Relaxed structures from a DFT study of Ru on Mo's site in free-standing monolayer 2H-MoS2

They can include metastable forms and reference structures, such as a clean host or a free molecule. Learned potentials proposed many of the starting structures, and made any amorphous part.

A slab (Mo35RuS72, charge -1, net moment 1 μB), relaxed in r2SCAN+rVV10:
108
Lattice="19.0338 0 0 -9.5169 16.4837 0 0 0 19" pbc="T T F"
S 6.37 1.829 7.946
S 9.527 1.828 7.945
S 12.694 1.823 7.944
S 15.874 1.817 7.949
S 3.224 1.857 7.937
S -1.568 4.559 7.941
S 1.6 4.589 7.925
S 4.774 4.595 7.946
S 7.943 4.582 7.946
S 11.113 4.577 7.945
S 14.287 4.569 7.948
S -3.167 7.316 7.945
S 0.001 7.317 7.948
S 3.173 7.328 7.942
S 6.351 7.331 7.945
S 9.525 7.33 7.946
S 12.695 7.325 7.945
S -4.759 10.073 7.946
S -1.591 10.066 7.944
S 1.576 10.064 7.943
S 4.747 10.064 7.943
S 7.931 10.075 7.945
S 11.107 10.081 7.949
S -6.344 12.836 7.936
S -3.177 12.82 7.949
S -0.01 12.811 7.943
S 3.148 12.803 7.94
S 6.313 12.796 7.946
S 4.723 15.547 7.945
S 7.824 15.505 7.901
S -4.755 15.57 7.93
S -1.586 15.561 7.943
S 1.573 15.557 7.943
S 0.047 1.756 8.012
S 9.509 12.832 7.951
S -8.024 15.654 8.037
Mo 3.244 0.061 9.5
Mo -1.573 2.742 9.499
Mo 7.948 2.748 9.5
Mo 11.113 2.743 9.499
Mo 14.283 2.733 9.499
Mo 1.689 2.793 9.5
Mo 4.794 2.762 9.5
Mo -3.157 5.483 9.499
Mo 0.012 5.481 9.5
Mo 3.172 5.506 9.5
Mo 6.359 5.504 9.5
Mo 9.528 5.497 9.5
Mo 12.699 5.491 9.5
Mo -4.753 8.238 9.5
Mo -1.586 8.236 9.5
Mo 1.586 8.237 9.5
Mo 4.757 8.239 9.5
Mo 7.936 8.245 9.5
Mo 11.11 8.245 9.5
Mo -6.339 11.001 9.5
Mo -3.173 10.984 9.5
Mo -0.008 10.981 9.5
Mo 3.158 10.977 9.5
Mo 6.329 10.975 9.5
Mo 9.514 10.995 9.5
Mo -7.918 13.72 9.501
Mo -4.764 13.746 9.5
Mo -1.588 13.732 9.5
Mo 1.572 13.724 9.5
Mo 4.725 13.711 9.5
Mo 7.889 13.713 9.5
Ru 9.259 16.406 9.5
Mo -3.166 16.472 9.5
Mo -0.003 16.477 9.5
Mo 3.154 16.473 9.5
Mo 6.307 16.454 9.5
S 0.047 1.757 10.988
S -8.024 15.654 10.963
S 6.37 1.829 11.054
S 9.527 1.828 11.055
S 12.694 1.823 11.055
S 15.874 1.817 11.05
S 3.224 1.858 11.063
S -1.568 4.559 11.058
S 1.6 4.589 11.074
S 4.774 4.596 11.053
S 7.943 4.582 11.054
S 11.113 4.577 11.054
S 14.287 4.569 11.051
S -3.167 7.316 11.054
S 0.001 7.317 11.052
S 3.173 7.328 11.058
S 6.351 7.331 11.055
S 9.525 7.33 11.054
S 12.696 7.324 11.054
S -4.758 10.073 11.055
S -1.59 10.066 11.056
S 1.576 10.064 11.057
S 4.747 10.064 11.057
S 7.93 10.075 11.055
S 11.107 10.081 11.051
S -6.344 12.836 11.065
S -3.177 12.82 11.052
S -0.01 12.811 11.057
S 3.148 12.803 11.06
S 6.313 12.796 11.055
S 9.508 12.832 11.05
S 4.723 15.547 11.055
S 7.824 15.505 11.099
S -4.755 15.57 11.071
S -1.586 15.561 11.057
S 1.573 15.557 11.056

A slab (Mo35RuS72, charge -1, net moment 3 μB), relaxed in r2SCAN+rVV10:
108
Lattice="19.0338 0 0 -9.5169 16.4837 0 0 0 19" pbc="T T F"
S 3.176 1.833 7.948
S 6.346 1.828 7.946
S 9.516 1.829 7.945
S 12.685 1.828 7.945
S 15.857 1.833 7.947
S -1.585 4.593 7.937
S 1.583 4.592 7.938
S 4.757 4.581 7.946
S 7.929 4.577 7.946
S 11.103 4.577 7.946
S 14.275 4.582 7.945
S -3.172 7.33 7.944
S -0.001 7.334 7.945
S 3.17 7.329 7.945
S 6.342 7.326 7.946
S 9.516 7.326 7.946
S 12.69 7.326 7.945
S -4.755 10.071 7.944
S -1.585 10.073 7.944
S 1.583 10.073 7.944
S 4.753 10.071 7.944
S 7.926 10.071 7.946
S 11.106 10.071 7.946
S -6.332 12.814 7.938
S -3.166 12.815 7.945
S -0.001 12.817 7.943
S 3.164 12.815 7.944
S 6.33 12.814 7.937
S 9.516 12.814 7.946
S -4.748 15.558 7.938
S -1.584 15.563 7.944
S 1.582 15.563 7.944
S 4.746 15.558 7.936
S -0.001 1.828 7.97
S -7.931 15.567 7.969
S 7.932 15.568 7.969
Mo 3.215 0.005 9.5
Mo 15.817 0.004 9.499
Mo 4.763 2.749 9.501
Mo 7.931 2.745 9.501
Mo 11.101 2.745 9.5
Mo 14.27 2.749 9.5
Mo 1.613 2.781 9.5
Mo 17.42 2.781 9.5
Mo -3.169 5.502 9.5
Mo -0.001 5.505 9.501
Mo 3.167 5.501 9.501
Mo 6.343 5.495 9.501
Mo 9.516 5.493 9.5
Mo 12.689 5.495 9.5
Mo -4.757 8.242 9.501
Mo -1.587 8.246 9.501
Mo 1.585 8.246 9.501
Mo 4.755 8.242 9.501
Mo 7.928 8.24 9.5
Mo 11.104 8.24 9.5
Mo -6.337 10.987 9.5
Mo -3.169 10.986 9.501
Mo -0.001 10.988 9.501
Mo 3.167 10.986 9.5
Mo 6.335 10.988 9.5
Mo 9.516 10.982 9.5
Mo -4.749 13.729 9.501
Mo -1.583 13.732 9.501
Mo 1.581 13.733 9.5
Mo 4.747 13.73 9.5
Mo 7.914 13.694 9.499
Mo 11.118 13.694 9.5
Ru -9.516 16.481 9.505
Mo -3.168 16.475 9.501
Mo -0.001 16.48 9.5
Mo 3.166 16.475 9.5
S -0.001 1.824 11.028
S -7.935 15.568 11.029
S 7.934 15.569 11.028
S 3.176 1.833 11.054
S 6.347 1.828 11.055
S 9.516 1.829 11.055
S 12.686 1.828 11.054
S 15.856 1.833 11.052
S -1.585 4.592 11.063
S 1.583 4.592 11.064
S 4.757 4.581 11.056
S 7.929 4.577 11.055
S 11.103 4.577 11.054
S 14.275 4.581 11.055
S -3.172 7.329 11.057
S -0.001 7.334 11.057
S 3.17 7.329 11.057
S 6.342 7.326 11.056
S 9.516 7.326 11.055
S 12.69 7.326 11.055
S -4.755 10.071 11.057
S -1.585 10.073 11.058
S 1.583 10.074 11.058
S 4.753 10.072 11.057
S 7.926 10.071 11.055
S 11.105 10.071 11.055
S -6.332 12.814 11.063
S -3.166 12.815 11.057
S -0.001 12.818 11.058
S 3.164 12.816 11.056
S 6.331 12.815 11.062
S 9.516 12.814 11.053
S -4.748 15.558 11.064
S -1.584 15.563 11.057
S 1.583 15.564 11.056
S 4.746 15.558 11.062

A slab (Mo35RuS72, charge -1, net moment 1 μB), relaxed in r2SCAN+rVV10:
108
Lattice="19.0338 0 0 -9.5169 16.4837 0 0 0 19" pbc="T T F"
S -0.066 1.795 7.938
S 3.16 1.797 7.939
S 6.337 1.822 7.928
S 9.501 1.83 7.921
S 12.656 1.835 7.913
S 15.802 1.867 7.892
S 1.567 4.539 7.921
S -1.602 4.601 7.891
S 4.747 4.562 7.925
S 7.919 4.579 7.922
S 11.088 4.588 7.919
S 14.256 4.605 7.913
S -3.172 7.335 7.914
S 0.003 7.318 7.92
S 3.17 7.311 7.921
S 6.341 7.328 7.92
S 9.51 7.336 7.921
S 12.682 7.34 7.919
S -4.743 10.069 7.922
S -1.573 10.067 7.92
S 1.595 10.067 7.919
S 4.768 10.081 7.92
S 7.939 10.092 7.921
S 11.107 10.086 7.924
S -6.302 12.799 7.93
S -3.146 12.806 7.925
S 0.011 12.811 7.921
S 3.177 12.819 7.918
S 6.365 12.855 7.916
S 9.539 12.853 7.932
S -7.841 15.523 7.932
S -4.716 15.543 7.932
S -1.574 15.557 7.924
S 1.577 15.562 7.915
S 4.725 15.569 7.887
S 7.9 15.625 7.904
Mo 15.774 0.058 9.439
Mo 17.351 2.792 9.448
Mo 1.553 2.71 9.475
Mo 4.748 2.731 9.484
Mo 7.92 2.746 9.479
Mo 11.082 2.753 9.472
Mo 14.236 2.769 9.463
Mo -3.174 5.511 9.469
Mo -0.013 5.481 9.468
Mo 3.16 5.475 9.475
Mo 6.334 5.494 9.476
Mo 9.505 5.502 9.475
Mo 12.674 5.51 9.472
Mo -4.755 8.244 9.476
Mo -1.582 8.238 9.475
Mo 1.589 8.235 9.474
Mo 4.758 8.242 9.474
Mo 7.927 8.253 9.474
Mo 11.098 8.253 9.476
Mo -6.325 10.976 9.483
Mo -3.154 10.978 9.481
Mo 0.013 10.981 9.477
Mo 3.179 10.989 9.473
Mo 6.354 11.01 9.472
Mo 9.525 11.009 9.479
Mo -7.864 13.721 9.497
Mo -4.718 13.714 9.491
Mo -1.568 13.725 9.482
Mo 1.59 13.733 9.475
Mo 4.76 13.753 9.464
Mo 7.944 13.785 9.466
Mo -6.29 16.432 9.503
Mo -3.149 16.472 9.486
Mo 0.001 16.479 9.478
Mo 3.155 16.476 9.468
Ru -9.225 16.35 9.563
S 7.989 15.67 10.933
S -0.057 1.748 10.957
S 3.157 1.815 11.037
S 6.342 1.827 11.039
S 9.508 1.832 11.031
S 12.665 1.835 11.022
S 15.812 1.856 11.012
S 1.564 4.545 11.022
S -1.603 4.583 11.034
S 4.746 4.57 11.031
S 7.92 4.582 11.031
S 11.091 4.586 11.027
S 14.259 4.597 11.021
S -3.17 7.328 11.031
S 0.003 7.313 11.026
S 3.17 7.313 11.027
S 6.341 7.33 11.029
S 9.509 7.335 11.029
S 12.683 7.335 11.03
S -4.741 10.061 11.038
S -1.569 10.062 11.035
S 1.598 10.066 11.031
S 4.769 10.082 11.026
S 7.934 10.091 11.027
S 11.103 10.081 11.035
S -3.139 12.8 11.045
S 0.018 12.81 11.035
S 3.185 12.823 11.025
S 9.52 12.849 11.03
S 6.363 12.858 11.016
S -1.565 15.557 11.04
S 1.586 15.563 11.032
S 4.748 15.579 11.029
S -6.298 12.786 11.051
S -7.798 15.492 11.113
S -4.7 15.542 11.056

A slab (Mo35RuS72, charge -1, net moment 1 μB), relaxed in HSE06:
108
Lattice="18.902 0 0 -9.451 16.3696 0 0 0 19" pbc="T T F"
S 3.207 1.852 7.946
S 1.592 4.563 7.934
S 3.152 7.282 7.949
S -6.293 12.746 7.937
S 3.123 12.717 7.948
S 7.755 15.396 7.91
S -4.725 15.468 7.939
S 0.052 1.746 8.021
S 6.329 1.821 7.954
S 9.462 1.82 7.953
S 12.605 1.815 7.953
S 15.763 1.809 7.959
S -1.556 4.529 7.95
S 14.188 4.541 7.956
S 4.744 4.571 7.954
S 7.889 4.555 7.953
S 11.037 4.551 7.954
S -3.144 7.267 7.953
S 0.001 7.268 7.955
S 6.308 7.286 7.952
S 9.459 7.285 7.954
S 12.608 7.278 7.953
S -4.723 10.005 7.953
S -1.579 9.999 7.951
S 1.564 9.997 7.95
S 4.712 9.997 7.95
S 7.876 10.011 7.952
S 11.03 10.017 7.957
S -3.155 12.735 7.956
S -0.011 12.725 7.951
S 6.261 12.707 7.952
S 9.438 12.752 7.961
S 4.681 15.442 7.952
S -1.577 15.457 7.95
S 1.558 15.453 7.951
S -7.984 15.557 8.053
Mo 3.216 0.07 9.499
Mo -1.557 2.724 9.5
Mo 4.765 2.75 9.499
Mo 7.895 2.735 9.5
Mo 11.036 2.729 9.5
Mo 14.183 2.719 9.5
Mo 1.682 2.777 9.5
Mo -3.134 5.447 9.5
Mo 0.012 5.445 9.5
Mo 3.153 5.475 9.5
Mo 6.317 5.472 9.5
Mo 9.463 5.464 9.5
Mo 12.611 5.458 9.5
Mo -4.719 8.183 9.5
Mo -1.574 8.181 9.5
Mo 1.575 8.183 9.5
Mo 4.724 8.186 9.5
Mo 7.882 8.194 9.5
Mo 11.034 8.193 9.5
Mo -6.292 10.927 9.499
Mo -3.15 10.911 9.499
Mo -0.008 10.907 9.5
Mo 3.135 10.904 9.5
Mo 6.283 10.901 9.5
Mo 9.448 10.924 9.499
Mo -7.849 13.624 9.499
Mo -1.577 13.64 9.499
Mo 1.558 13.633 9.5
Mo 4.687 13.619 9.5
Mo 7.819 13.623 9.5
Mo -4.73 13.653 9.499
Mo 6.253 16.341 9.5
Ru 9.171 16.305 9.5
Mo -3.144 16.363 9.499
Mo -0.005 16.367 9.5
Mo 3.127 16.363 9.5
S -7.984 15.557 10.946
S 0.052 1.747 10.979
S 6.328 1.821 11.045
S 9.461 1.82 11.047
S 12.605 1.815 11.047
S 15.763 1.809 11.042
S -1.556 4.529 11.05
S 14.188 4.541 11.044
S 4.744 4.571 11.045
S 7.889 4.555 11.046
S 11.037 4.551 11.046
S -3.144 7.267 11.046
S 0.001 7.268 11.044
S 3.152 7.282 11.05
S 6.308 7.286 11.047
S 9.459 7.285 11.045
S 12.608 7.279 11.046
S -4.723 10.005 11.046
S -1.579 9.999 11.048
S 1.564 9.997 11.049
S 4.712 9.997 11.049
S 7.876 10.011 11.047
S 11.03 10.017 11.042
S -3.155 12.735 11.043
S -0.012 12.725 11.049
S 6.261 12.707 11.047
S 9.438 12.752 11.038
S 4.681 15.442 11.048
S -1.577 15.457 11.049
S 1.558 15.453 11.049
S 3.207 1.852 11.053
S 1.592 4.563 11.066
S -6.293 12.746 11.062
S 3.123 12.717 11.052
S 7.755 15.395 11.09
S -4.725 15.468 11.06

A slab (Mo35RuS72, charge -1, net moment 3 μB), relaxed in HSE06:
108
Lattice="18.902 0 0 -9.451 16.3696 0 0 0 19" pbc="T T F"
S -1.574 4.563 7.945
S 1.574 4.562 7.945
S -6.286 12.725 7.945
S 6.287 12.724 7.945
S -4.712 15.451 7.945
S 4.712 15.451 7.945
S 0 1.818 7.978
S 3.156 1.822 7.956
S 6.305 1.816 7.954
S 9.451 1.817 7.953
S 12.598 1.816 7.954
S 15.746 1.822 7.956
S 7.876 4.547 7.954
S 11.027 4.547 7.954
S 4.726 4.551 7.954
S 14.177 4.551 7.954
S -3.149 7.28 7.952
S 0 7.284 7.952
S 3.149 7.28 7.952
S 6.299 7.276 7.953
S 9.451 7.275 7.954
S 12.603 7.276 7.953
S -4.72 10.002 7.952
S -1.573 10.004 7.951
S 1.573 10.004 7.951
S 4.721 10.002 7.952
S 7.872 10.001 7.954
S 11.03 10.001 7.954
S -3.143 12.727 7.952
S 0 12.729 7.951
S 3.143 12.727 7.952
S 9.451 12.725 7.956
S -7.876 15.46 7.978
S -1.571 15.456 7.952
S 1.572 15.456 7.952
S 7.877 15.46 7.978
Ru 0.001 -0.001 9.5
Mo 3.196 0.006 9.5
Mo 15.706 0.005 9.5
Mo 4.732 2.732 9.5
Mo 7.878 2.727 9.5
Mo 11.024 2.727 9.5
Mo 14.17 2.732 9.5
Mo 1.603 2.764 9.5
Mo 17.299 2.764 9.5
Mo -3.147 5.466 9.5
Mo 0 5.468 9.5
Mo 3.147 5.466 9.5
Mo 6.301 5.458 9.5
Mo 9.451 5.456 9.5
Mo 12.601 5.458 9.5
Mo -4.723 8.186 9.5
Mo -1.575 8.19 9.5
Mo 1.575 8.19 9.5
Mo 4.723 8.186 9.5
Mo 7.874 8.183 9.5
Mo 11.028 8.183 9.5
Mo -6.291 10.91 9.5
Mo -3.145 10.91 9.5
Mo 0 10.913 9.5
Mo 3.146 10.91 9.5
Mo 6.291 10.91 9.5
Mo 9.451 10.905 9.5
Mo -4.715 13.635 9.5
Mo -1.57 13.638 9.5
Mo 1.571 13.638 9.5
Mo 4.715 13.635 9.5
Mo 7.858 13.598 9.5
Mo 11.044 13.599 9.5
Mo -3.143 16.362 9.5
Mo 0 16.366 9.5
Mo 3.144 16.362 9.5
S 0 1.816 11.021
S 3.157 1.822 11.044
S 6.305 1.816 11.046
S 9.451 1.817 11.047
S 12.598 1.816 11.046
S 15.746 1.822 11.044
S 7.876 4.547 11.046
S 11.027 4.547 11.046
S 4.726 4.551 11.046
S 14.177 4.551 11.046
S -3.149 7.28 11.049
S 0 7.283 11.048
S 3.149 7.28 11.049
S 6.3 7.276 11.047
S 9.451 7.275 11.046
S 12.603 7.276 11.047
S -4.72 10.002 11.049
S -1.573 10.004 11.049
S 1.573 10.004 11.049
S 4.721 10.002 11.049
S 7.872 10.001 11.046
S 11.03 10.001 11.046
S -3.143 12.727 11.048
S 0 12.729 11.049
S 3.143 12.727 11.048
S 9.451 12.725 11.044
S -7.878 15.461 11.021
S -1.571 15.456 11.049
S 1.572 15.456 11.049
S 7.879 15.461 11.021
S -1.574 4.562 11.055
S 1.574 4.562 11.055
S -6.287 12.725 11.055
S 6.287 12.725 11.055
S -4.712 15.451 11.055
S 4.713 15.451 11.055

A slab (Mo35RuS72, charge -1, net moment 1 μB), relaxed in HSE06:
108
Lattice="18.902 0 0 -9.451 16.3696 0 0 0 19" pbc="T T F"
S -0.068 1.805 7.922
S 3.133 1.784 7.941
S 6.29 1.811 7.932
S 9.432 1.82 7.926
S 12.563 1.825 7.919
S 15.683 1.857 7.898
S 1.555 4.512 7.924
S 4.712 4.532 7.93
S -1.596 4.572 7.896
S 7.861 4.55 7.928
S 11.006 4.559 7.925
S 14.153 4.577 7.919
S -3.151 7.287 7.921
S 0.002 7.269 7.925
S 3.147 7.264 7.928
S 6.295 7.28 7.928
S 9.442 7.288 7.928
S 12.592 7.292 7.927
S -4.71 9.999 7.929
S -1.562 9.998 7.927
S 1.584 9.999 7.926
S 4.735 10.014 7.929
S 7.882 10.025 7.931
S 11.029 10.018 7.933
S -6.255 12.707 7.937
S -3.123 12.717 7.932
S 0.012 12.724 7.928
S 3.157 12.735 7.926
S 6.322 12.77 7.927
S 9.472 12.765 7.944
S -7.782 15.407 7.943
S -4.681 15.434 7.938
S -1.563 15.45 7.929
S 1.566 15.456 7.922
S 4.694 15.466 7.898
S 7.858 15.529 7.927
Mo 15.664 0.068 9.444
Mo 17.225 2.77 9.442
Mo 1.537 2.694 9.466
Mo 4.712 2.713 9.479
Mo 7.861 2.729 9.476
Mo 11 2.737 9.47
Mo 14.131 2.754 9.461
Mo -0.014 5.444 9.464
Mo 3.135 5.439 9.472
Mo -3.156 5.476 9.467
Mo 6.287 5.457 9.474
Mo 9.435 5.466 9.473
Mo 12.582 5.475 9.47
Mo -4.723 8.187 9.475
Mo -1.572 8.182 9.473
Mo 1.577 8.179 9.473
Mo 4.724 8.187 9.473
Mo 7.869 8.197 9.475
Mo 11.019 8.198 9.476
Mo -6.279 10.899 9.483
Mo -3.131 10.903 9.48
Mo 0.013 10.906 9.476
Mo 3.157 10.915 9.473
Mo 6.309 10.937 9.473
Mo 9.458 10.933 9.481
Mo -7.803 13.619 9.499
Mo -4.683 13.617 9.49
Mo -1.556 13.631 9.48
Mo 1.58 13.641 9.474
Mo 4.729 13.66 9.466
Mo 7.888 13.693 9.469
Mo -6.246 16.318 9.498
Mo -3.127 16.36 9.483
Mo 0 16.367 9.475
Mo 3.13 16.367 9.468
Ru -9.166 16.204 9.567
S -0.065 1.725 10.93
S 7.924 15.565 10.935
S 3.127 1.804 11.022
S 6.294 1.816 11.027
S 9.438 1.822 11.021
S 12.571 1.826 11.013
S 15.695 1.851 11.003
S 1.55 4.512 11.009
S 4.71 4.538 11.02
S -1.595 4.551 11.021
S 7.862 4.552 11.021
S 11.01 4.557 11.017
S 14.157 4.57 11.012
S -3.149 7.279 11.022
S 0.002 7.262 11.016
S 3.146 7.263 11.017
S 6.294 7.28 11.02
S 9.44 7.286 11.021
S 12.593 7.286 11.021
S -4.707 9.991 11.029
S -1.558 9.993 11.026
S 1.587 9.998 11.022
S 4.734 10.014 11.018
S 7.876 10.022 11.02
S 11.027 10.012 11.027
S -6.248 12.693 11.044
S -3.115 12.712 11.036
S 0.018 12.723 11.026
S 3.163 12.738 11.017
S 6.318 12.772 11.012
S 9.453 12.759 11.024
S -4.666 15.436 11.044
S -1.554 15.452 11.029
S 1.573 15.459 11.023
S 4.712 15.477 11.021
S -7.735 15.379 11.104

A slab (Mo35RuS72, charge -2), relaxed in r2SCAN+rVV10:
108
Lattice="19.0338 0 0 -9.5169 16.4837 0 0 0 19" pbc="T T F"
S 3.205 1.838 7.945
S 6.359 1.833 7.947
S 9.517 1.833 7.945
S 12.675 1.833 7.948
S 15.828 1.84 7.946
S -1.58 4.562 7.935
S 1.579 4.562 7.934
S 4.76 4.595 7.946
S 7.932 4.587 7.946
S 11.103 4.587 7.947
S 14.273 4.595 7.947
S -3.167 7.323 7.944
S 0 7.312 7.949
S 3.167 7.323 7.944
S 6.345 7.338 7.946
S 9.517 7.34 7.946
S 12.689 7.338 7.946
S -4.75 10.073 7.943
S -1.581 10.064 7.943
S 1.583 10.064 7.943
S 4.751 10.074 7.944
S 7.93 10.094 7.948
S 11.104 10.093 7.948
S -6.323 12.823 7.943
S -3.155 12.809 7.944
S 0.001 12.809 7.942
S 3.158 12.81 7.946
S 6.325 12.825 7.943
S -7.848 15.574 7.946
S -4.708 15.552 7.925
S -1.572 15.559 7.941
S 1.574 15.559 7.942
S 4.709 15.553 7.926
S 9.517 12.854 7.955
S 7.852 15.578 7.951
S -0.001 1.644 8.068
Mo 3.295 0.026 9.499
Mo 15.739 0.028 9.5
Mo 1.645 2.758 9.499
Mo 4.775 2.764 9.498
Mo 7.938 2.753 9.499
Mo 11.096 2.753 9.5
Mo 14.258 2.765 9.5
Mo 17.387 2.758 9.5
Mo -3.159 5.496 9.5
Mo 0 5.474 9.499
Mo 3.158 5.496 9.499
Mo 6.347 5.507 9.498
Mo 9.517 5.505 9.499
Mo 12.687 5.508 9.5
Mo -4.752 8.245 9.499
Mo -1.584 8.237 9.499
Mo 1.585 8.237 9.499
Mo 4.753 8.245 9.499
Mo 7.931 8.258 9.499
Mo 11.104 8.258 9.499
Mo -6.33 10.993 9.499
Mo -3.161 10.981 9.499
Mo 0.001 10.979 9.5
Mo 3.163 10.981 9.5
Mo 6.331 10.994 9.5
Mo 9.518 11.015 9.499
Mo -7.887 13.749 9.499
Mo -4.731 13.735 9.499
Mo -1.574 13.728 9.499
Mo 1.576 13.729 9.5
Mo 4.733 13.736 9.5
Mo 7.889 13.75 9.5
Ru 9.522 16.177 9.499
Mo -3.15 16.468 9.499
Mo 0.001 16.48 9.5
Mo 3.151 16.468 9.5
S 0 1.644 10.931
S 0 7.312 11.049
S 9.517 12.854 11.044
S 7.853 15.578 11.049
S 3.205 1.839 11.053
S 6.358 1.833 11.05
S 9.517 1.834 11.053
S 12.675 1.833 11.052
S 15.828 1.84 11.055
S -1.58 4.562 11.065
S 1.58 4.562 11.064
S 4.761 4.595 11.051
S 7.931 4.587 11.051
S 11.102 4.587 11.052
S 14.273 4.596 11.053
S -3.167 7.323 11.055
S 3.168 7.323 11.054
S 6.345 7.338 11.052
S 9.517 7.34 11.052
S 12.689 7.338 11.052
S -4.75 10.073 11.055
S -1.581 10.064 11.056
S 1.583 10.064 11.056
S 4.751 10.073 11.055
S 7.93 10.093 11.05
S 11.104 10.093 11.05
S -6.323 12.823 11.055
S -3.156 12.809 11.054
S 0.001 12.809 11.057
S 3.157 12.81 11.055
S 6.325 12.824 11.057
S -7.848 15.574 11.052
S -4.708 15.552 11.073
S -1.573 15.559 11.057
S 1.573 15.559 11.058
S 4.709 15.554 11.075

A slab (Mo35RuS72, charge -2), relaxed in r2SCAN+rVV10:
108
Lattice="19.0338 0 0 -9.5169 16.4837 0 0 0 19" pbc="T T F"
S -0.074 2.076 7.707
S 3.126 1.751 7.948
S 12.658 1.831 7.945
S 15.796 1.841 7.904
S 1.576 4.601 7.909
S 4.741 4.554 7.946
S 14.251 4.611 7.938
S -1.623 4.661 7.886
S 0.004 7.359 7.936
S 4.755 15.564 7.949
S 6.322 1.806 7.954
S 9.497 1.825 7.953
S 7.914 4.575 7.956
S 11.083 4.586 7.957
S 3.175 7.332 7.951
S 6.342 7.33 7.967
S 9.51 7.339 7.979
S 12.68 7.346 7.974
S -3.176 7.359 7.951
S -4.742 10.071 7.99
S -1.572 10.082 7.968
S 1.602 10.084 7.962
S 4.778 10.089 7.975
S 7.949 10.097 8.001
S 11.107 10.089 8.013
S -6.3 12.783 8.027
S -3.149 12.803 7.988
S 0.016 12.816 7.967
S 3.195 12.827 7.973
S 6.392 12.862 7.999
S -4.745 15.52 8.005
S -1.58 15.549 7.964
S 1.585 15.56 7.954
S 9.555 12.851 8.067
S -7.894 15.476 8.076
S 8.023 15.705 8.112
Mo 1.502 2.727 9.398
Mo 17.372 2.81 9.385
Mo 15.784 0.067 9.514
Mo 4.721 2.716 9.496
Mo 7.907 2.738 9.507
Mo 11.081 2.748 9.504
Mo 14.245 2.775 9.483
Mo -3.18 5.531 9.491
Mo -0.016 5.515 9.461
Mo 3.158 5.489 9.491
Mo 6.325 5.483 9.508
Mo 9.499 5.492 9.517
Mo 12.673 5.504 9.51
Mo -4.748 8.241 9.532
Mo -1.577 8.249 9.513
Mo 1.591 8.247 9.508
Mo 4.756 8.242 9.519
Mo 7.922 8.243 9.535
Mo 11.099 8.243 9.543
Mo -3.144 10.977 9.544
Mo 0.019 10.988 9.524
Mo 3.182 10.993 9.525
Mo 6.353 11.004 9.543
Mo -1.561 13.725 9.531
Mo 1.596 13.737 9.52
Mo 4.77 13.751 9.533
Mo -3.155 16.468 9.525
Mo 0 16.478 9.512
Mo 3.164 16.477 9.508
Mo -6.308 10.957 9.572
Mo 9.527 10.991 9.579
Mo -7.812 13.679 9.645
Mo -4.708 13.694 9.572
Mo 7.928 13.779 9.593
Mo -6.329 16.407 9.574
Ru 9.737 16.046 9.785
S -0.071 1.681 10.827
S 3.084 1.836 11.03
S 12.677 1.842 11.049
S 15.851 1.894 11.023
S 1.543 4.53 10.997
S -1.59 4.574 11.011
S 4.725 4.552 11.049
S 14.269 4.595 11.05
S 6.314 1.829 11.063
S 9.501 1.831 11.061
S 7.908 4.568 11.064
S 11.089 4.574 11.063
S -3.156 7.323 11.074
S 0.007 7.314 11.054
S 3.162 7.308 11.061
S 6.328 7.309 11.073
S 9.504 7.314 11.084
S 12.691 7.316 11.082
S -4.716 10.04 11.109
S -1.554 10.06 11.085
S 1.6 10.067 11.076
S 4.759 10.071 11.082
S 7.921 10.068 11.105
S 11.113 10.053 11.12
S -3.113 12.797 11.111
S 0.027 12.815 11.083
S 3.182 12.827 11.079
S 6.338 12.833 11.109
S 9.526 12.812 11.149
S -4.696 15.55 11.107
S -1.564 15.564 11.079
S 1.588 15.572 11.07
S 4.741 15.59 11.09
S 7.889 15.603 11.13
S -6.241 12.74 11.167
S -7.71 15.436 11.293
